Relaxed point defects in Y4C7 (P21/c)

Each is one defect in a periodic cell, named by the atoms that it adds and removes. Nearby atoms may have rearranged, and its site needn't be the most stable one. Unless it was free, the lattice is the bulk crystal's, which may come from another functional.

One interstitial O atom (C70OY40, charge +2), relaxed in r2SCAN:
111
Lattice="-9.0584 0 6.2596 -9.5025 0 -6.2638 0 -13.7101 0" pbc="T T T"
Y -9.556 -11.484 -5.271
Y -8.54 -7.612 -4.781
Y -11.284 -0.752 -4.647
Y -7.568 -0.749 -4.647
Y -10.274 -4.61 -4.143
Y -6.547 -4.6 -4.129
C -12.201 -9.81 -3.643
C -8.464 -9.81 -3.638
C -11.244 -12.263 -3.468
C -7.525 -12.268 -3.458
C -11.677 -11.009 -3.457
C -7.948 -11.01 -3.447
C -10.373 -6.86 -3.177
C -6.606 -6.847 -3.138
C -12.695 -2.684 -2.854
C -8.988 -2.692 -2.853
C -5.262 -2.694 -2.848
C -13.108 -1.425 -2.844
C -9.404 -1.433 -2.842
C -5.687 -1.438 -2.833
C -12.194 -3.892 -2.67
C -8.48 -3.896 -2.66
C -4.745 -3.895 -2.663
Y -10.401 -9.105 -2.175
Y -6.67 -9.097 -2.159
Y -14.128 -9.105 -2.136
Y -9.355 -12.956 -1.651
Y -5.644 -12.95 -1.653
Y -13.058 -12.95 -1.651
Y -12.094 -6.07 -1.504
Y -8.391 -6.085 -1.51
Y -4.682 -6.083 -1.521
Y -15.722 -5.993 -1.357
Y -11.06 -2.257 -1.016
Y -14.778 -2.203 -1.033
Y -7.369 -2.229 -1.026
Y -3.654 -2.23 -1.02
C -12.986 -10.756 -0.502
C -16.698 -10.723 -0.5
C -9.297 -10.742 -0.504
C -5.568 -10.737 -0.5
C -1.824 -10.733 -0.509
C -12.11 -8.279 -0.393
C -8.349 -8.285 -0.37
C -12.49 -9.553 -0.335
C -16.164 -9.529 -0.277
C -8.775 -9.545 -0.337
C -5.044 -9.544 -0.326
C -1.336 -9.529 -0.315
C -15.725 -8.282 -0.257
C -4.617 -8.282 -0.34
C -0.936 -8.258 -0.342
C -14.846 -13.7 -0.017
C -3.713 -13.706 -0.023
C -11.137 -0.006 -0.019
C -7.425 0 -0.015
C -10.279 -5.416 0.219
C -17.65 -5.419 0.313
C -13.895 -5.409 0.342
C -6.501 -5.446 0.306
C -2.785 -5.423 0.289
C -17.225 -4.158 0.288
C -9.791 -4.184 0.284
C -6.092 -4.178 0.277
C -2.369 -4.156 0.276
C -13.5 -4.141 0.293
C -16.703 -2.964 0.461
C -9.262 -2.99 0.493
C -5.586 -2.978 0.458
C -1.86 -2.96 0.464
C -12.992 -2.942 0.461
Y -14.908 -11.471 0.994
Y -11.198 -11.513 0.991
Y -7.502 -11.477 0.98
Y -3.774 -11.48 0.977
Y -10.358 -7.719 1.296
Y -6.373 -7.673 1.365
Y -13.919 -7.614 1.478
Y -2.733 -7.629 1.46
Y -12.924 -0.759 1.612
Y -9.202 -0.768 1.618
Y -5.503 -0.748 1.613
Y -11.876 -4.605 2.098
Y -8.126 -4.63 2.115
Y -4.476 -4.599 2.102
O -8.55 -6.92 2.371
C -13.788 -9.808 2.627
C -10.082 -9.79 2.623
C -6.427 -9.782 2.624
C -12.866 -12.273 2.808
C -9.17 -12.261 2.793
C -5.456 -12.232 2.794
C -13.28 -11.012 2.818
C -9.579 -10.999 2.805
C -5.899 -10.983 2.805
C -4.603 -6.856 3.092
C -11.903 -6.849 3.105
C -10.586 -2.735 3.41
C -6.894 -2.652 3.406
C -11.016 -1.479 3.434
C -7.327 -1.396 3.429
C -7.886 -6.752 3.535
C -10.057 -3.935 3.588
C -6.347 -3.838 3.586
Y -12.001 -9.083 4.105
Y -8.295 -9.153 4.199
Y -10.978 -12.961 4.609
Y -7.265 -12.937 4.616
Y -10.094 -6.051 4.839
Y -8.985 -2.219 5.226
C -9.057 -13.705 6.243

One interstitial O atom (C70OY40, charge +4), loosely relaxed in r2SCAN:
111
Lattice="-9.0584 0 6.2596 -9.5025 0 -6.2638 0 -13.7101 0" pbc="T T T"
O -9.185 -0.038 -5.601
Y -9.594 -11.393 -5.209
Y -8.519 -7.61 -4.773
Y -11.371 -0.816 -4.517
Y -7.382 -0.839 -4.461
Y -6.544 -4.632 -4.156
Y -10.234 -4.611 -4.136
C -12.126 -9.83 -3.632
C -8.452 -9.814 -3.635
C -11.22 -12.302 -3.47
C -7.471 -12.254 -3.396
C -11.629 -11.032 -3.439
C -7.925 -11.009 -3.427
C -6.62 -6.847 -3.159
C -10.317 -6.842 -3.15
C -12.694 -2.681 -2.836
C -8.961 -2.675 -2.835
C -5.238 -2.702 -2.831
C -13.125 -1.42 -2.823
C -9.385 -1.414 -2.817
C -5.62 -1.43 -2.789
C -12.169 -3.873 -2.658
C -8.447 -3.872 -2.655
C -4.746 -3.908 -2.658
Y -14.073 -9.087 -2.136
Y -10.365 -9.07 -2.112
Y -6.655 -9.088 -2.114
Y -9.355 -12.932 -1.652
Y -5.652 -12.929 -1.656
Y -13.042 -12.927 -1.642
Y -15.805 -6.098 -1.503
Y -12.085 -6.079 -1.492
Y -8.392 -6.081 -1.497
Y -4.66 -6.076 -1.478
Y -7.338 -2.25 -0.986
Y -14.8 -2.21 -1.016
Y -11.058 -2.238 -1.009
Y -3.606 -2.247 -1.015
C -16.744 -10.782 -0.477
C -12.99 -10.737 -0.499
C -9.248 -10.742 -0.494
C -5.532 -10.742 -0.486
C -1.867 -10.732 -0.514
C -16.215 -9.582 -0.3
C -12.474 -9.536 -0.308
C -8.738 -9.54 -0.305
C -5.023 -9.538 -0.301
C -1.325 -9.544 -0.313
C -15.777 -8.329 -0.327
C -12.051 -8.279 -0.324
C -8.325 -8.278 -0.321
C -4.618 -8.275 -0.325
C -0.916 -8.281 -0.304
C -14.898 -13.691 -0.012
C -11.123 -13.699 -0.025
C -7.36 0 0.017
C -3.641 -0.002 0.003
C -17.626 -5.397 0.282
C -13.922 -5.422 0.305
C -10.208 -5.412 0.299
C -6.488 -5.41 0.302
C -2.772 -5.378 0.304
C -13.523 -4.157 0.275
C -9.789 -4.152 0.286
C -6.056 -4.156 0.292
C -17.218 -4.134 0.29
C -2.325 -4.128 0.292
C -13.014 -2.954 0.465
C -9.275 -2.952 0.477
C -5.53 -2.959 0.48
C -16.713 -2.93 0.489
C -1.798 -2.929 0.474
Y -14.9 -11.452 0.991
Y -7.464 -11.455 0.989
Y -3.748 -11.462 1.005
Y -11.186 -11.446 0.959
Y -13.873 -7.621 1.466
Y -10.144 -7.614 1.478
Y -6.45 -7.617 1.473
Y -2.734 -7.598 1.492
Y -9.191 -0.761 1.627
Y -12.871 -0.745 1.613
Y -5.502 -0.773 1.651
Y -11.886 -4.606 2.083
Y -8.175 -4.622 2.091
Y -4.455 -4.612 2.121
C -13.791 -9.787 2.645
C -10.086 -9.823 2.637
C -6.363 -9.815 2.638
C -12.918 -12.265 2.753
C -9.142 -12.277 2.805
C -5.431 -12.276 2.818
C -13.29 -10.99 2.813
C -9.569 -11.017 2.817
C -5.852 -11.011 2.828
C -11.934 -6.862 3.114
C -8.226 -6.847 3.125
C -4.522 -6.849 3.123
C -10.627 -2.687 3.379
C -6.91 -2.669 3.423
C -11.062 -1.438 3.36
C -7.313 -1.397 3.457
C -10.102 -3.886 3.598
C -6.419 -3.872 3.616
Y -12.004 -9.051 4.137
Y -8.29 -9.075 4.121
Y -11.109 -12.837 4.437
Y -7.179 -12.892 4.516
Y -10.014 -6.071 4.752
Y -8.986 -2.343 5.159
C -9.456 -13.629 5.834
